Relaxed surfaces of AuBi9Nb4W4O36 (Pm)

Miller indices refer to the conventional cell with roughly a = 5.5 Å, b = 24.5 Å, c = 5.5 Å, beta = 90.1°. A slab's termination, or an adsorbate's site, needn't be the most stable one. Unless it was free, the lattice is the bulk crystal's, which may come from another functional.

A (130) slab (2 Au, 18 Bi, 8 Nb, 72 O and 8 W atoms), relaxed in r2SCAN with the first 65 atoms held:
108
Lattice="5.4963 0 0 0.0693 29.4753 0 0 0 26.6001" pbc="T T F"
O 5.187 26.76 10.264
Bi 3.002 22.368 10.359
Bi 2.998 7.844 10.541
O 5.226 12.28 10.461
W 2.823 18.536 10.946
Nb 5.491 28.491 10.901
Nb 2.652 4.096 11.039
W 0.064 13.977 11.139
Bi 0.205 24.554 11.546
O 2.474 20.236 11.635
Bi 0.263 10.157 11.747
O 2.717 5.782 11.808
O 5.163 0.958 11.88
O 5.149 15.653 11.943
O 2.763 25.621 11.935
Bi 2.934 0.855 12.034
O 1.455 22.756 12.019
O 1.465 28.108 12.05
O 2.451 11.151 12.131
O 1.066 18.06 12.109
O 4.227 22.722 12.139
O 0.927 3.669 12.156
O 1.436 8.295 12.228
O 4.185 8.245 12.333
O 1.335 13.508 12.279
O 3.813 17.929 12.314
O 3.6 3.097 12.443
Bi 0.286 20.969 12.409
Bi 0.159 6.547 12.648
O 4.08 13.291 12.576
O 4.143 28.014 12.559
W 0.064 17.034 13.188
Nb 2.698 26.973 13.203
Nb 5.422 2.601 13.305
W 2.8 12.434 13.443
O 0.973 26.101 14.022
O 1.396 1.684 14.095
O 1.335 16.157 14.056
Bi 3.021 22.962 14.091
Bi 2.955 8.475 14.22
O 1.043 11.538 14.325
O 1.459 21.231 14.314
O 4.074 1.248 14.376
O 4.08 15.965 14.369
O 4.208 21.153 14.401
Au 5.535 28.764 14.37
O 1.409 6.792 14.491
O 3.79 11.399 14.524
O 5.226 18.305 14.501
O 4.181 6.694 14.568
O 5.117 3.848 14.665
O 2.405 13.806 14.698
O 3.646 26.053 14.66
O 5.164 23.712 14.808
O 2.382 28.494 14.772
Bi 2.979 19.32 14.904
O 5.203 9.232 15.006
Bi 2.975 4.796 15.086
Nb 5.468 25.444 15.446
W 2.8 15.488 15.49
Nb 2.629 1.048 15.584
W 0.041 10.93 15.683
Bi 0.182 21.506 16.091
O 2.451 17.189 16.18
Bi 0.24 7.109 16.292
O 2.671 29.132 7.267
O 2.489 14.968 7.559
O 4.206 1.738 8.262
Nb 2.766 0.65 8.656
O 4.405 16.501 8.668
W 3 15.603 9.065
Au 0.393 2.211 9.188
O 3.418 4.641 9.572
O 1.091 29.122 9.616
Bi 3.092 25.889 9.762
O 1.084 14.638 9.887
O 2.106 17.201 9.896
O 3.994 19.211 9.867
O 1.672 24.142 9.928
O 4.308 24.135 9.9
Bi 3.051 11.406 9.959
O 1.632 9.664 10.102
O 4.271 9.686 10.144
O 3.756 14.276 10.116
O 3.69 29.12 10.136
O 2.164 2.216 10.247
O 2.852 2.77 16.264
O 1.522 25.126 16.432
O 0.969 15.235 16.514
O 1.472 19.739 16.495
O 4.339 19.786 16.54
O 0.89 0.74 16.579
Bi 2.738 27.161 16.648
O 1.533 5.407 16.716
O 4.824 12.294 16.727
Bi 0.324 17.931 16.653
O 4.331 5.349 16.762
O 1.2 10.273 16.787
O 3.812 14.864 16.764
O 4.714 26.502 16.894
Bi 0.172 3.65 16.952
O 3.59 29.462 17.021
W 0.255 13.847 17.54
O 1.69 12.977 17.874
Nb 5.162 0.497 18.013
O 5.022 2.218 18.66
O 5.25 14.43 19.068
O 0.336 28.823 19.158
